Relaxed crystal structures

ScZr12In3 (P4/mmm), relaxed in r2SCAN:
{"group": "P4/mmm", "cell": {"a": 4.483, "c": 18.012}, "sites": [["Sc", "1a", 0, 0, 0], ["Zr", "1c", 0.5, 0.5, 0], ["Zr", "1d", 0.5, 0.5, 0.5], ["Zr", "2h", 0.5, 0.5, 0.2546], ["Zr", "4i", 0, 0.5, 0.1275], ["Zr", "4i", 0, 0.5, 0.3766], ["In", "1b", 0, 0, 0.5], ["In", "2g", 0, 0, 0.2523]]}

Sc10In3Sb3 (P-62m), relaxed in r2SCAN:
{"group": "P-62m", "cell": {"a": 8.416, "c": 6.088}, "sites": [["Sc", "3f", 0.2366, 0, 0], ["Sc", "3g", 0.7635, 0, 0.5], ["Sc", "4h", "1/3", "2/3", 0.2467], ["In", "3f", 0.6063, 0, 0], ["Sb", "3g", 0.3942, 0, 0.5]]}

Sc3CoIn2 (P4/mmm), relaxed in r2SCAN:
{"group": "P4/mmm", "cell": {"a": 3.292, "c": 11.169}, "sites": [["Sc", "2g", 0, 0, 0.1336], ["Sc", "1b", 0, 0, 0.5], ["Co", "1c", 0.5, 0.5, 0], ["In", "2h", 0.5, 0.5, 0.317]]}

CaScIn6 (P4/mmm), relaxed in r2SCAN:
{"group": "P4/mmm", "cell": {"a": 4.591, "c": 9.131}, "sites": [["Ca", "1a", 0, 0, 0], ["Sc", "1b", 0, 0, 0.5], ["In", "1c", 0.5, 0.5, 0], ["In", "1d", 0.5, 0.5, 0.5], ["In", "4i", 0, 0.5, 0.2582]]}
